Relaxed structures: amorphous SiO2/HfO2 with an oxide layer of 50% La and 50% V

Each slab has the added oxide between SiO2 below and HfO2 above. Learned potentials melted, quenched and relaxed it. DFT then relaxed only its middle, for up to 12 steps.

A slab (Hf24La4O112Si24V4), relaxed in r2SCAN:
168
Lattice="10.5 0 0 0 10.5 0 0 0 30" pbc="T T F"
O 4.412 6.795 5.386
O 7.144 5.593 5.487
O 6.762 8.245 5.526
O 9.366 8.758 5.534
O 7.743 0.365 5.72
O 1.712 7.989 5.716
O 1.966 5.513 5.922
Si 6.051 6.814 5.901
O 9.973 4.476 5.969
Si 2.872 6.86 6.107
Si 7.913 9.271 6.115
O 7.751 3.126 6.265
Si 8.308 4.665 6.291
O 5.55 1.588 6.396
Si 0.274 8.526 6.354
Si 7.18 1.645 6.595
Si 0.908 4.649 6.828
O 0.64 10.018 6.845
O 3.124 0.401 6.947
O 1.903 3.441 7.351
Si 4.538 0.977 7.514
O 5.881 6.712 7.513
O 10.245 7.582 7.554
O 8.402 5.485 7.688
O 3.268 7.054 7.684
Si 1.796 0.036 7.817
O 7.734 9.245 7.763
O 4.245 4.676 7.889
O 7.498 1.3 8.173
O 0.429 5.288 8.261
Si 4.544 6.226 8.271
Si 9.655 6.299 8.339
Si 3.195 3.532 8.363
O 5.365 10.351 8.364
O 4.045 2.17 8.472
O 1.057 1.199 8.711
Si 6.973 10.341 8.722
O 2.264 9.379 8.862
O 2.491 3.305 9.84
O 4.474 6.233 9.87
O 9.49 6.853 9.879
Si 1.518 1.987 10.058
O 7.14 10.22 10.281
Si 2.116 9.52 10.48
O 0.265 2.709 10.766
O 2.185 0.665 10.868
O 0.72 8.775 10.868
Si 9.949 7.791 11.155
O 3.377 8.783 11.159
O 5.157 4.085 11.329
O 9.373 0.724 11.37
Si 4.463 5.516 11.352
O 8.7 8.714 11.633
Si 8.127 10.231 11.584
Si 9.945 2.098 12.019
O 2.98 5.285 12.077
O 4.984 6.806 12.225
La 5.174 2.041 12.377
O 10.347 6.872 12.434
Si 4.147 8.179 12.47
O 8.841 3.035 12.679
O 7.231 0.331 12.766
O 0.651 1.797 13.072
O 5.093 9.27 13.121
Si 2.512 4.673 13.485
O 0.905 4.787 13.615
O 2.921 7.863 13.55
O 3.113 3.169 13.739
O 6.355 3.471 13.652
Si 10.269 5.932 13.741
O 2.487 10.409 13.926
O 8.819 5.278 14.007
O 10.394 10.081 14.021
Si 1.062 0.727 14.167
V 7.897 3.453 14.242
O 4.916 1.3 14.62
O 8.501 8.198 14.599
Si 2.691 8.957 14.695
La 6.589 9.784 14.731
O 3.028 5.499 14.849
O 8.076 2.073 15.092
O 10.376 6.775 15.195
V 10.039 8.791 15.167
Hf 3.482 2.16 15.505
O 1.407 1.458 15.567
O 1.444 8.781 15.698
O 4.039 8.891 15.707
O 7.449 4.514 15.816
Hf 8.289 6.304 15.879
O 4.406 3.774 16.477
V 3.125 4.988 16.504
O 6.82 7.467 16.502
O 9.569 9.631 16.464
O 1.877 3.901 16.836
O 3.392 0.639 16.993
O 5.833 10.412 16.956
V 4.293 9.712 17.223
O 2.963 6.289 17.58
La 1.045 0.234 17.831
La 6.86 3.631 17.887
O 8.469 5.976 17.907
O 10.435 2.201 18.44
O 7.958 1.627 18.454
Hf 6.929 7.305 18.539
O 2.917 9.148 18.547
O 5.358 1.896 18.645
O 5.699 5.653 18.618
O 0.182 8.68 18.603
O 5.338 8.839 18.615
O 0.528 5.473 18.731
O 7.913 9.137 18.651
Hf 1.335 3.516 18.93
Hf 1.488 7.231 18.919
Hf 6.689 0.247 19.036
O 2.405 1.744 19.284
O 3.158 4.111 19.617
O 8.297 3.856 19.885
Hf 9.39 5.513 20.037
Hf 9.211 1.947 20.081
Hf 4.147 2.201 20.123
Hf 9.323 9.017 20.143
Hf 4.469 5.504 20.164
O 2.984 7.077 20.245
O 8.213 7.142 20.205
Hf 4.13 8.78 20.225
O 0.05 0.23 20.465
O 5.077 0.2 20.555
O 7.982 0.267 20.592
O 0.254 3.689 20.63
O 0.258 7.247 20.633
O 5.505 7.341 20.636
O 5.423 3.771 20.688
O 4.244 2 22.284
O 9.498 1.998 22.26
O 4.243 5.499 22.283
O 9.496 5.497 22.26
O 4.243 8.998 22.284
O 9.496 8.998 22.26
O 1.526 1.992 22.469
O 6.771 2.001 22.467
O 1.525 5.494 22.466
O 6.77 5.498 22.468
O 1.526 8.994 22.469
O 6.768 8.999 22.47
Hf 0.411 0.243 22.748
Hf 0.411 3.743 22.745
Hf 0.41 7.244 22.745
Hf 5.655 0.25 22.765
Hf 5.655 3.749 22.766
Hf 5.655 7.248 22.765
Hf 8.248 1.998 23.848
Hf 8.248 5.497 23.847
Hf 8.247 8.997 23.847
Hf 2.991 1.992 23.867
Hf 2.99 5.493 23.865
Hf 2.991 8.993 23.867
O 4.286 0.247 24.239
O 9.539 0.248 24.215
O 4.286 3.747 24.241
O 9.541 3.745 24.216
O 4.286 7.244 24.24
O 9.54 7.248 24.214
O 1.843 0.243 24.288
O 7.1 0.251 24.282
O 1.843 3.743 24.283
O 7.101 3.75 24.284
O 1.843 7.242 24.283
O 7.101 7.248 24.282

A slab (Hf24La4O112Si24V4), relaxed in r2SCAN:
168
Lattice="10.5 0 0 0 10.5 0 0 0 30" pbc="T T F"
O 4.008 6.889 5.415
O 1.86 5.415 5.542
O 0.987 2.714 5.553
O 1.375 8.033 5.599
O 0.278 0.039 5.746
O 5.607 4.732 5.786
O 6.736 7.254 5.8
Si 2.464 6.873 6.012
O 9.162 8.438 5.953
O 5.872 1.86 6.136
Si 5.41 6.345 6.11
Si 0.933 4.253 6.175
O 9.908 4.815 6.28
Si 0.179 8.973 6.252
Si 1.073 1.298 6.405
O 6.916 9.828 6.399
O 2.594 0.757 6.626
Si 6.163 3.413 6.603
O 7.766 3.491 6.622
Si 7.649 8.38 6.591
Si 6.219 0.589 7.133
Si 8.824 4.387 7.421
O 2.664 7.051 7.632
O 1.383 4.031 7.704
O 5.21 6.527 7.708
O 4.829 0.07 7.83
O 0.527 1.597 7.935
O 0.377 8.959 7.851
Si 3.307 0.58 8.081
O 5.564 3.476 8.104
O 8.032 5.595 8.101
O 7.292 1.156 8.246
O 7.77 8.082 8.201
Si 3.836 6.4 8.559
O 3.392 2.081 8.704
Si 0.557 3.048 8.683
O 9.531 3.603 8.661
O 3.46 4.846 8.682
Si 4.21 3.451 8.967
O 2.446 10.055 9.043
Si 7.806 6.796 9.162
Si 1.1 9.22 9.247
Si 7.504 0.995 9.878
O 3.989 7.153 9.933
O 9.175 6.833 9.987
O 1.162 7.808 10.053
O 1.118 3.344 10.184
O 6.573 6.748 10.201
O 0.21 10.22 10.156
O 8.136 10.076 10.445
O 6.035 1.185 10.474
O 4.459 3.284 10.556
O 8.466 2.079 10.674
Si 10.434 7.144 10.899
Si 5.239 7.308 10.98
O 5.306 8.939 11.189
Si 9.553 9.876 11.218
Si 5.02 2.029 11.399
O 0.409 5.739 11.53
Si 0.942 4.156 11.627
O 9.925 8.418 11.866
O 4.056 0.818 11.961
Si 9.15 2.088 12.159
O 10.278 3.215 12.327
O 4.794 6.538 12.3
Si 4.465 9.737 12.318
O 9.785 0.544 12.377
O 2.226 4.282 12.548
O 5.724 2.774 12.609
O 3.042 9.057 12.643
O 7.207 7.74 13.132
O 8.143 2.25 13.397
La 3.148 6.086 13.727
O 5.358 9.735 13.7
La 1.621 10.316 13.789
Si 6.683 2.772 13.881
V 6.391 8.37 14.333
O 6.707 4.266 14.496
O 1.521 8.076 14.598
O 6.058 1.821 15.022
O 5.274 7.114 15.125
O 7.515 9.038 15.395
O 3.831 4.2 15.483
O 3.009 0.727 15.589
O 1.385 5.169 15.628
O 0.537 10.032 15.892
Hf 5.856 4.203 16.272
V 1.116 8.332 16.273
Hf 4.913 0.818 16.355
V 2.279 4.037 16.358
O 2.942 7.256 16.48
O 1.109 2.615 16.583
O 4.923 9.209 16.616
O 10.24 7.593 16.723
V 4.548 7.535 16.789
O 7.756 3.406 17.065
O 5.165 2.666 17.321
O 5.432 5.866 17.339
Hf 1.782 0.631 17.353
La 8.607 9.502 17.393
Hf 9.638 2.959 17.605
O 6.58 0.456 17.749
O 1.731 9.113 17.837
O 10.018 1.008 17.968
O 2.619 4.435 17.972
O 3.752 0.609 18.102
O 0.003 4.369 18.637
O 4.466 7.762 18.639
O 7.039 8.362 18.664
Hf 6.629 2.397 18.797
Hf 5.417 9.671 19.076
O 1.625 1.238 19.294
O 8.636 2.671 19.479
O 6.104 4.126 19.493
Hf 5.1 5.834 19.453
O 8.946 9.796 19.826
O 5.425 1.336 19.939
Hf 1.926 4.352 19.942
O 3.242 5.874 20.128
O 8.598 6.371 20.054
La 2.215 8.056 20.05
Hf 10.241 0.878 20.168
O 3.717 9.68 20.293
Hf 3.458 1.184 20.364
Hf 9.428 4.689 20.363
Hf 7.817 8.169 20.53
O 3.247 3.106 20.57
O 0.65 5.864 20.723
O 0.415 2.954 20.818
O 6.133 6.672 20.811
O 6.319 9.561 20.828
O 0.822 9.867 20.86
O 4.48 1.045 22.427
O 9.731 1.048 22.416
O 4.48 4.544 22.427
O 9.734 4.55 22.413
O 4.476 8.052 22.427
O 9.73 8.059 22.413
O 1.762 1.049 22.618
O 7.008 1.046 22.621
O 1.763 4.547 22.615
O 7.008 4.549 22.613
O 7.006 8.049 22.614
O 1.76 8.051 22.62
Hf 0.648 2.797 22.898
Hf 5.895 2.797 22.907
Hf 0.649 6.298 22.896
Hf 5.894 6.298 22.908
Hf 0.646 9.801 22.901
Hf 5.892 9.798 22.91
Hf 3.232 1.046 24.013
Hf 8.486 1.047 24.003
Hf 3.231 4.544 24.011
Hf 8.485 4.549 23.998
Hf 3.23 8.048 24.014
Hf 8.483 8.049 23.999
O 2.084 2.798 24.434
O 4.528 2.794 24.383
O 7.339 2.802 24.429
O 9.779 2.8 24.369
O 2.087 6.295 24.429
O 4.529 6.297 24.383
O 7.34 6.3 24.427
O 9.781 6.301 24.366
O 2.084 9.799 24.434
O 4.528 9.797 24.388
O 7.338 9.796 24.432
O 9.78 9.801 24.376

A slab (Hf24La4O112Si24V4), relaxed in r2SCAN:
168
Lattice="10.5 0 0 0 10.5 0 0 0 30" pbc="T T F"
O 7.545 0.778 5.288
O 10.329 0.141 5.404
O 1.851 8.677 5.516
O 4.796 1.503 5.632
O 2.401 5.958 5.734
O 2.276 0.732 5.782
O 6.737 3.185 5.8
Si 8.825 0.057 6.016
Si 6.364 1.635 6.045
O 4.416 7.71 6.017
O 8.548 8.969 6.011
Si 1.202 10.078 6.109
O 6.147 5.694 6.212
Si 2.773 7.508 6.169
O 2.776 3.269 6.292
Si 3.366 1.736 6.399
O 0.393 4.509 6.748
Si 2.027 4.667 6.702
Si 6.69 4.343 6.912
O 9.346 6.672 6.952
Si 5.548 6.995 6.973
Si 8.456 7.984 7.277
O 8.913 0.657 7.548
O 8.212 4.478 7.455
O 6.854 7.806 7.485
O 6.475 1.238 7.627
Si 9.656 5.201 7.563
O 0.888 9.844 7.7
O 2.497 7.604 7.769
O 3.584 1.217 7.914
O 5.593 3.934 8.055
O 2.55 5.073 8.19
O 4.798 6.534 8.334
Si 7.773 1.135 8.611
O 9.142 8.653 8.582
Si 3.217 6.475 8.68
Si 0.05 9.358 9.002
O 10.115 5.268 9.111
O 8.32 2.507 9.293
Si 3.846 1.121 9.501
Si 5.263 3.826 9.627
O 7.312 0.239 9.885
O 5.012 2.208 9.925
O 0.851 8.308 9.94
O 10.176 0.053 10.054
O 4.299 10.17 10.119
O 2.443 1.483 10.247
O 3.034 6.78 10.221
O 6.684 4.289 10.363
O 4.153 4.535 10.491
Si 7.947 3.325 10.648
Si 10.265 5.218 10.703
O 9.258 4.061 11.244
O 1.297 4.921 11.216
O 9.864 6.656 11.338
Si 7.212 0.649 11.464
Si 2.593 5.966 11.532
Si 0.493 7.832 11.458
Si 10.085 0.024 11.686
O 7.302 2.267 11.7
Si 4.44 9.881 11.754
Si 2.209 1.395 11.861
O 5.838 0.193 12.146
O 8.565 0.166 12.194
O 0.622 1.15 12.212
O 1.747 7.222 12.251
O 0.004 9.094 12.305
O 3.145 0.169 12.402
O 4.49 8.454 12.438
O 2.642 2.732 12.581
La 5.007 3.688 12.678
O 3.417 5.512 12.84
O 6.814 4.446 13.629
La 1.449 4.12 14.002
La 3.861 7.631 14.492
O 3.669 3.543 14.789
O 9.336 5.728 14.818
O 1.436 6.588 15.002
O 5.141 5.738 15.327
Hf 7.39 4.869 15.454
V 10.402 6.728 15.705
O 0.867 3.335 15.918
O 5.104 8.97 15.915
V 4.495 4.318 16.04
O 9.898 8.361 16.062
O 8.213 0.15 16.306
O 8.488 3.398 16.282
O 5.958 3.451 16.426
O 0.278 0.356 17.026
O 7.357 6.094 16.976
V 9.485 9.85 17.015
O 3.53 1.233 17.152
O 0.02 5.902 17.194
Hf 10.123 3.806 17.276
O 3.444 4.673 17.275
O 3.876 7.356 17.446
Si 4.966 8.559 17.453
La 7.154 1.774 17.656
O 6.179 8.054 18.446
O 9.543 2.318 18.517
O 4.685 9.849 18.528
V 3.54 0.893 18.693
O 9.127 10.044 18.765
O 1.518 4.733 18.932
Hf 3.378 6.015 18.887
Hf 7.245 6.283 18.946
O 8.979 7.442 18.917
O 8.959 4.83 18.953
O 1.761 7.28 18.994
O 2.017 10.09 18.973
O 5.425 5.212 19.077
Hf 0.363 0.828 19.304
O 2.101 1.995 19.301
O 4.705 2.067 19.356
Hf 0.073 6.286 19.424
O 7.173 2.545 19.828
O 3.875 7.501 20.325
Hf 8.87 3.452 20.446
Hf 5.512 3.71 20.405
Hf 5.48 8.882 20.421
Hf 1.708 3.54 20.514
Hf 2.078 8.708 20.455
Hf 8.804 8.768 20.485
O 7.111 7.538 20.665
O 0.059 2.297 20.772
O 3.557 4.534 20.775
O 7.216 4.794 20.939
O 0.128 7.665 20.855
O 0.145 10.135 20.899
O 7.143 10.078 20.88
O 0.087 4.862 20.979
O 3.711 10.027 20.979
O 1.897 3.663 22.584
O 5.398 3.662 22.582
O 8.901 3.664 22.58
O 1.89 8.914 22.577
O 5.399 8.912 22.577
O 8.91 8.914 22.577
O 1.898 0.941 22.771
O 5.399 0.938 22.773
O 8.901 0.941 22.768
O 1.896 6.189 22.773
O 5.397 6.187 22.774
O 8.898 6.19 22.769
Hf 0.146 5.072 23.064
Hf 3.645 5.073 23.067
Hf 7.148 5.074 23.064
Hf 0.149 10.322 23.062
Hf 3.646 10.327 23.06
Hf 7.151 10.325 23.058
Hf 1.897 2.407 24.166
Hf 5.399 2.409 24.163
Hf 8.901 2.408 24.162
Hf 1.895 7.661 24.161
Hf 5.398 7.66 24.16
Hf 8.9 7.66 24.16
O 0.144 3.7 24.538
O 3.648 3.703 24.539
O 7.15 3.702 24.535
O 0.149 8.952 24.54
O 3.644 8.953 24.528
O 7.151 8.953 24.529
O 0.148 1.257 24.589
O 3.648 1.261 24.588
O 7.15 1.26 24.587
O 0.145 6.508 24.589
O 3.646 6.514 24.589
O 7.148 6.512 24.587

A slab (Hf24La4O112Si24V4), relaxed in r2SCAN:
168
Lattice="10.5 0 0 0 10.5 0 0 0 30" pbc="T T F"
O 3.939 5.173 5.397
O 6.318 6.711 5.375
O 1.421 1.264 5.628
O 8.316 8.392 5.553
O 9.181 1.003 5.694
O 1.202 4.577 5.693
O 3.978 0.631 5.829
O 0.269 9.429 5.829
O 8.992 4.563 5.891
O 10.44 6.802 5.901
O 5.67 9.144 5.861
O 6.534 1.057 6.053
Si 5.37 5.598 6.066
Si 6.825 8.054 6.136
Si 0.126 0.5 6.212
O 6.305 4.277 6.223
Si 2.709 4.539 6.285
Si 9.786 8.22 6.259
Si 10.389 5.257 6.374
Si 5.329 0.082 6.504
Si 2.78 1.459 6.497
O 3.137 3.019 6.582
Si 7.97 1.132 6.776
Si 7.769 4.099 6.881
O 8.038 2.604 7.411
O 4.993 6.322 7.467
O 2.613 5.385 7.669
O 0.086 0.824 7.824
O 7.034 8.044 7.765
O 9.595 8.329 7.875
O 8.042 10.459 7.888
O 2.591 0.856 7.998
O 10.423 5.112 8.008
O 5.168 0.045 8.127
O 7.86 4.992 8.231
Si 3.793 6.082 8.51
Si 8.206 8.943 8.453
Si 1.27 0.757 8.925
Si 9.235 4.966 9.1
O 3.377 7.494 9.125
O 4.432 5.078 9.591
Si 4.967 0.388 9.75
O 1.283 9.817 9.681
O 9.826 3.703 9.912
O 8.148 8.894 10.034
O 0.867 1.702 10.138
O 4.008 1.703 10.171
O 9.001 6.076 10.258
O 6.403 0.775 10.432
O 4.38 9.516 10.463
Si 3.663 8.054 10.621
Si 0.61 3.167 10.736
O 2.149 3.741 10.658
Si 5.005 5.387 11.065
Si 3.401 2.815 11.226
O 6.602 5.448 11.188
Si 1.215 9.347 11.235
O 2.214 8.081 11.35
O 4.508 6.904 11.426
Si 8.072 5.98 11.589
Si 8.603 8.889 11.584
O 10.213 8.971 11.692
O 4.514 3.967 11.78
Si 7.079 1.031 11.911
O 8.16 2.281 11.885
O 8.085 7.471 12.23
O 1.911 10.413 12.204
O 0.104 3.25 12.272
O 7.913 10.159 12.294
O 2.969 2.162 12.648
O 8.591 4.864 12.647
Si 9.051 3.294 12.79
O 5.982 1.4 13.006
V 1.938 0.815 13.795
O 0.482 1.409 13.911
O 4.483 5.684 14.01
La 4.734 2.879 14.181
O 9.067 2.951 14.378
O 1.788 5.342 14.88
O 1.734 9.84 14.872
O 2.713 1.845 15.144
O 6.687 4.032 15.167
V 3.363 5.882 15.24
O 6.697 8.597 15.357
La 0.817 3.321 15.652
O 5.319 1.129 15.805
La 6.322 6.505 15.811
V 7.945 3.252 15.946
O 3.883 7.381 16.039
O 9.157 4.503 16.247
Hf 6.67 10.302 16.235
O 8.105 1.409 16.302
O 4.016 4.63 16.252
O 10.164 8.536 16.28
V 0.857 9.697 16.375
O 0.305 0.818 16.517
La 3.587 1.184 17.394
O 2.293 9.467 17.548
O 2.216 3.21 17.727
O 7.446 3.412 17.672
O 7.8 6.465 17.849
O 5.255 9.679 17.778
O 7.882 9.774 17.844
O 5.171 6.351 18.039
O 10.11 2.895 18.078
O 2.591 6.317 18.074
O 10.322 6.35 18.146
Hf 9.224 1.003 18.155
O 4.908 2.931 18.176
Hf 3.789 7.979 18.165
O 10.344 9.796 18.34
Hf 3.736 4.595 18.38
Hf 9.028 4.727 18.381
Hf 9.142 8.062 18.37
O 7.602 1.251 19.355
O 2.293 1.101 19.47
Hf 1.154 2.857 19.524
Hf 6.401 9.907 19.54
Hf 6.322 2.872 19.558
Hf 1.241 6.338 19.607
Hf 6.484 6.41 19.593
O 2.431 8.157 19.749
Hf 1.331 9.868 19.665
O 7.593 4.666 19.808
O 7.643 8.153 19.78
O 2.345 4.544 19.895
O 5.079 8.155 19.932
O 5.199 1.039 20.041
O 10.305 1.158 20.019
O 10.331 4.606 20.01
O 5.066 4.681 20.035
O 10.356 8.036 20.058
O 0.985 2.859 21.688
O 6.236 2.86 21.69
O 0.986 6.369 21.686
O 6.236 6.365 21.69
O 0.988 9.866 21.687
O 6.237 9.866 21.69
O 3.709 2.869 21.884
O 8.958 2.87 21.884
O 3.709 6.369 21.884
O 8.957 6.369 21.882
O 3.709 9.868 21.883
O 8.96 9.867 21.883
Hf 4.824 1.119 22.173
Hf 10.074 1.119 22.171
Hf 4.823 4.619 22.176
Hf 10.072 4.62 22.173
Hf 4.824 8.12 22.173
Hf 10.074 8.119 22.171
Hf 2.238 2.866 23.272
Hf 7.488 2.866 23.274
Hf 2.237 6.368 23.272
Hf 7.489 6.368 23.274
Hf 2.238 9.867 23.272
Hf 7.49 9.867 23.273
O 0.945 1.118 23.644
O 6.196 1.119 23.646
O 0.946 4.62 23.642
O 6.195 4.618 23.648
O 0.945 8.12 23.644
O 6.195 8.122 23.646
O 3.385 1.118 23.697
O 8.637 1.117 23.696
O 3.386 4.618 23.7
O 8.636 4.62 23.7
O 3.386 8.118 23.698
O 8.637 8.116 23.698

A slab (Hf24La4O112Si24V4), relaxed in r2SCAN:
168
Lattice="10.5 0 0 0 10.5 0 0 0 30" pbc="T T F"
O 1.486 5.811 5.281
O 2.027 2.975 5.537
O 1.448 0.438 5.574
O 0.643 8.482 5.637
O 9.312 0.175 5.955
O 3.98 1.221 5.952
O 10.128 4.132 6.034
Si 1.259 4.335 5.994
O 6.756 0.891 6.117
Si 1.515 7.2 6.19
O 5.111 9.277 6.198
Si 0.287 9.986 6.197
Si 2.407 1.551 6.27
O 3.102 7.544 6.404
Si 5.26 0.381 6.523
Si 8.188 0.898 6.93
Si 4.492 8.036 7.082
O 7.865 5.227 7.21
O 8.543 2.497 7.256
Si 9.067 4.085 7.289
O 5.612 6.841 7.277
O 1.867 4.511 7.497
O 0.76 6.857 7.596
O 0.387 9.993 7.82
O 2.063 1.444 7.901
O 5.217 0.581 8.123
Si 6.961 6.324 8.076
O 8.077 10.421 8.275
Si 0.943 5.465 8.417
O 10.018 4.666 8.54
O 7.754 7.709 8.509
O 4.125 8.691 8.538
Si 0.948 0.635 8.821
O 10.215 1.66 9.055
Si 4.861 9.972 9.231
Si 7.722 9.161 9.253
O 6.489 5.434 9.368
O 1.421 5.729 9.947
O 6.236 9.361 9.858
O 1.615 0.122 10.181
O 4.372 0.646 10.286
Si 9.843 2.282 10.49
O 5.327 3.24 10.567
O 8.648 9.14 10.605
Si 5.812 4.82 10.723
O 1.119 8.197 10.693
O 8.748 3.436 10.759
O 3.669 8.859 10.921
O 0.762 2.839 10.975
Si 2.166 9.369 11.063
Si 4.629 1.911 11.223
Si 1.151 6.681 11.238
O 9.266 1.058 11.33
O 4.708 5.816 11.273
O 3.19 2.265 11.831
O 6.944 4.807 11.933
Si 8.858 10.12 11.879
O 10.228 6.422 11.982
Si 1.707 2.604 12.234
Si 8.154 3.799 12.236
O 5.44 1.389 12.531
O 2.244 6.591 12.452
La 4.429 7.561 12.586
O 2.116 9.764 12.651
O 1.798 4.114 12.818
O 7.511 10.312 12.799
O 10.055 9.709 12.867
O 7.726 2.485 13.06
O 1.001 1.553 13.238
Si 6.809 1.193 13.324
O 9.213 4.46 13.274
Si 9.758 5.981 13.462
Si 0.89 10.433 13.484
V 2.212 5.274 14.005
O 8.675 6.899 14.182
O 0.56 5.859 14.531
O 3.733 6.003 14.459
O 6.574 1.142 14.94
O 4.929 8.595 14.941
O 0.935 10.122 15.026
O 2.469 4.091 15.227
La 7.338 7.444 15.893
O 5.436 3.545 16.08
V 6.588 2.281 16.31
Hf 3.983 4.994 16.469
O 8.1 2.928 16.644
V 4.534 8.454 16.583
O 5.047 6.686 16.689
O 8.412 9.214 16.677
La 0.43 4.136 16.765
La 0.34 9.233 16.902
O 1.676 2.433 17.138
O 2.982 9.073 17.058
O 2.246 5.765 17.152
O 5.838 9.186 17.341
O 8.413 6.014 17.657
O 6.357 1.519 17.814
O 4.156 4.546 18.525
Hf 7.802 9.427 18.633
O 1.144 0.279 18.693
O 9.544 3.778 18.714
O 9.483 8.327 18.731
O 8.852 0.695 18.816
O 1.417 7.745 18.848
O 3.743 0.627 18.907
Hf 2.295 2.109 18.938
Hf 7.934 2.54 18.98
O 6.872 4.368 18.951
O 6.934 7.529 18.987
O 3.974 7.653 19.034
O 1.63 4.107 19.112
V 7.711 5.915 19.195
Hf 2.514 5.981 19.202
Hf 2.659 9.344 19.255
O 6.272 9.711 20.069
O 6.309 2.378 20.314
Hf 5.152 4.237 20.296
Hf 10.273 0.501 20.363
Hf 5.061 0.811 20.41
Hf 0.057 4.033 20.409
Hf 5.362 7.794 20.411
Hf 10.451 7.772 20.373
O 0.98 2.163 20.506
O 8.903 5.937 20.521
O 0.922 5.952 20.57
O 6.239 5.957 20.641
O 3.752 2.533 20.716
O 8.966 2.443 20.812
O 1.11 9.412 20.754
O 3.711 5.774 20.856
O 3.861 9.434 20.894
O 8.945 9.426 20.86
O 4.86 0.672 22.48
O 10.107 0.682 22.468
O 4.864 4.175 22.477
O 10.109 4.179 22.471
O 4.864 7.667 22.483
O 10.111 7.676 22.472
O 2.333 0.667 22.663
O 7.58 0.682 22.671
O 2.334 4.167 22.665
O 7.582 4.184 22.676
O 2.338 7.666 22.67
O 7.582 7.679 22.675
Hf 3.45 2.419 22.957
Hf 8.695 2.432 22.956
Hf 3.452 5.915 22.96
Hf 8.697 5.931 22.96
Hf 3.45 9.418 22.962
Hf 8.695 9.431 22.954
Hf 0.86 0.67 24.051
Hf 6.111 0.677 24.065
Hf 0.861 4.168 24.055
Hf 6.111 4.177 24.067
Hf 0.862 7.668 24.056
Hf 6.113 7.675 24.069
O 4.817 2.427 24.434
O 10.067 2.427 24.428
O 4.814 5.919 24.442
O 10.065 5.925 24.433
O 4.814 9.424 24.441
O 10.064 9.431 24.426
O 2.009 2.416 24.478
O 7.26 2.428 24.487
O 2.006 5.915 24.479
O 7.259 5.931 24.493
O 2.005 9.417 24.479
O 7.257 9.428 24.484
